Relaxed point defects in Ag2HgSnS4 (Pmn21)

Each is one defect in a periodic cell, named by the atoms that it adds and removes. Nearby atoms may have rearranged, and its site needn't be the most stable one. Unless it was free, the lattice is the bulk crystal's, which may come from another functional.

One interstitial Cl atom (Ag12ClHg6S24Sn6, charge +1), loosely relaxed in HSE06:
49
Lattice="0 7.174 -6.7723 8.0028 0 -6.7723 -8.0028 -7.174 -6.7723" pbc="T T T"
Ag -1.855 -1.293 -16.923
S 0.15 -2.562 -16.077
S -2.015 1.09 -16.033
S 1.674 1.247 -16.042
Ag -5.246 1.121 -13.749
Hg -0.213 -2.229 -13.643
Ag 2.125 1.15 -13.552
Ag -1.824 1.248 -13.573
Sn 3.979 4.692 -13.519
Sn -4.041 -2.223 -13.419
S 1.994 -1.2 -12.662
S -6.002 -1.112 -12.693
S -2.118 -1.064 -12.553
S 4.063 2.478 -12.645
S 5.955 5.785 -12.648
S -1.838 -4.591 -12.466
S -3.893 -4.45 -12.372
S 0.129 2.344 -12.443
Cl 0.952 -4.614 -12.333
Ag 2.117 5.748 -10.299
Sn -0.282 -4.71 -10.207
Ag -5.88 -1.053 -10.184
Ag 1.975 -1.233 -10.141
Sn -0.091 2.384 -10.058
Hg 3.74 2.576 -10.117
Ag -1.985 -1.1 -9.983
Hg -4.3 2.474 -10.017
Hg -4.165 -4.771 -9.58
S 5.972 1.238 -9.595
S -0.06 -2.526 -9.273
S 0.056 4.637 -9.271
S 1.853 1.179 -9.245
S -2.052 1.295 -9.247
S 4.016 -2.328 -9.131
S -4.023 -2.346 -9.049
S 4.102 4.847 -9.036
Ag 6.158 0.543 -7.311
Ag 2.403 1.145 -6.762
Hg -0.003 4.523 -6.753
Hg -0.136 -2.546 -6.691
Ag -1.813 1.332 -6.73
Sn -4.024 -2.318 -6.637
S 2.074 -1.252 -5.987
S -2.072 -1.106 -5.923
S -3.719 -4.526 -5.764
S 0.307 2.272 -5.706
Ag -1.924 -1.275 -3.391
Sn 0.004 2.362 -3.321
S 1.817 0.978 -2.532

One interstitial Cl atom (Ag12ClHg6S24Sn6, atomic moments summing to 0.8 μB), loosely relaxed in HSE06:
49
Lattice="0 7.174 -6.7723 8.0028 0 -6.7723 -8.0028 -7.174 -6.7723" pbc="T T T"
Ag -1.875 -1.33 -16.975
S -1.938 1.064 -16.062
S 1.954 1.064 -16.077
S 0.05 -2.585 -15.959
Sn -4.065 -2.449 -13.533
Ag -1.97 1.117 -13.526
Ag 1.885 1.14 -13.536
Sn 3.969 4.798 -13.477
Hg -0.003 -2.594 -13.345
S 2.161 -1.303 -12.756
S -5.985 -1.256 -12.722
S -2.149 -1.304 -12.725
S 5.929 5.931 -12.703
S 3.865 2.569 -12.649
S 0.018 -4.96 -12.457
S -0.038 2.487 -12.526
Cl 0.006 -0.2 -11.049
Ag -5.985 -1.352 -10.205
Ag 1.9 5.911 -10.208
Sn 0 -4.943 -10.051
Hg -3.938 -4.779 -10.139
Sn -0.015 2.323 -10.124
Hg -4.117 2.503 -10.136
Hg 4.08 2.612 -10.107
Ag -1.999 -1.202 -10.03
Ag 2.113 -1.097 -10.024
S -6.039 -6.005 -9.33
S 6.072 1.191 -9.34
S -0.048 4.61 -9.302
S 0.051 -2.721 -9.228
S -3.906 -2.403 -9.172
S -2.047 1.338 -9.204
S 2.029 1.388 -9.198
S 3.988 -2.327 -9.125
S 3.986 4.933 -9.148
Ag -5.949 -6.005 -6.809
Sn -3.921 -2.459 -6.753
Ag 6.012 1.14 -6.83
Hg -0.028 4.604 -6.78
Hg 0.07 -2.385 -6.68
Ag -2.161 1.244 -6.702
Ag 1.971 1.352 -6.716
S -2.06 -1.174 -5.964
S -3.954 -4.692 -5.908
S 2.095 -1.083 -5.945
S 4.058 2.495 -5.911
S -0.085 2.317 -5.689
Ag -1.976 -1.229 -3.438
Sn 0.025 2.379 -3.295

One interstitial Cl atom (Ag12ClHg6S24Sn6, charge -1), loosely relaxed in HSE06:
49
Lattice="0 7.174 -6.7723 8.0028 0 -6.7723 -8.0028 -7.174 -6.7723" pbc="T T T"
Ag -1.869 -1.35 -16.949
S -1.915 1.054 -16.067
S 1.951 1.056 -16.096
S 0.035 -2.61 -15.919
Ag 1.832 1.167 -13.569
Sn -4.056 -2.467 -13.53
Ag -1.923 1.147 -13.535
Sn 3.984 4.796 -13.474
Hg 0.007 -2.549 -13.278
S 2.197 -1.31 -12.754
S -5.995 -1.289 -12.725
S -2.176 -1.3 -12.719
S 5.953 5.905 -12.677
S -0.039 2.633 -12.569
S 3.828 2.572 -12.631
S 0.015 -4.95 -12.451
Cl 0.024 -0.073 -11.264
Ag -6.02 -1.374 -10.213
Sn -0.018 2.26 -10.184
Ag 1.895 5.885 -10.212
Hg -3.946 -4.802 -10.109
Hg -4.066 2.506 -10.068
Hg 4.032 2.566 -10.081
Sn 0.011 -4.905 -10.041
Ag -2.059 -1.154 -10.003
Ag 2.121 -1.132 -10.035
S -6.056 -6.042 -9.304
S 0.041 -2.669 -9.298
S 6.064 1.169 -9.326
S -0.035 4.564 -9.32
S -3.966 -2.468 -9.164
S -2.013 1.326 -9.163
S 2.006 1.363 -9.178
S 4.05 -2.322 -9.1
S 3.985 4.906 -9.149
Ag -5.943 -6.015 -6.771
Sn -3.928 -2.508 -6.765
Hg 0.088 -2.26 -6.781
Ag 6.018 1.114 -6.81
Hg -0.028 4.573 -6.823
Ag -2.19 1.28 -6.672
Ag 1.959 1.399 -6.713
S -2.082 -1.167 -5.99
S -3.94 -4.723 -5.865
S 2.134 -1.047 -5.938
S 4.067 2.478 -5.894
S -0.096 2.31 -5.653
Ag -1.919 -1.234 -3.479
Sn 0.018 2.364 -3.261
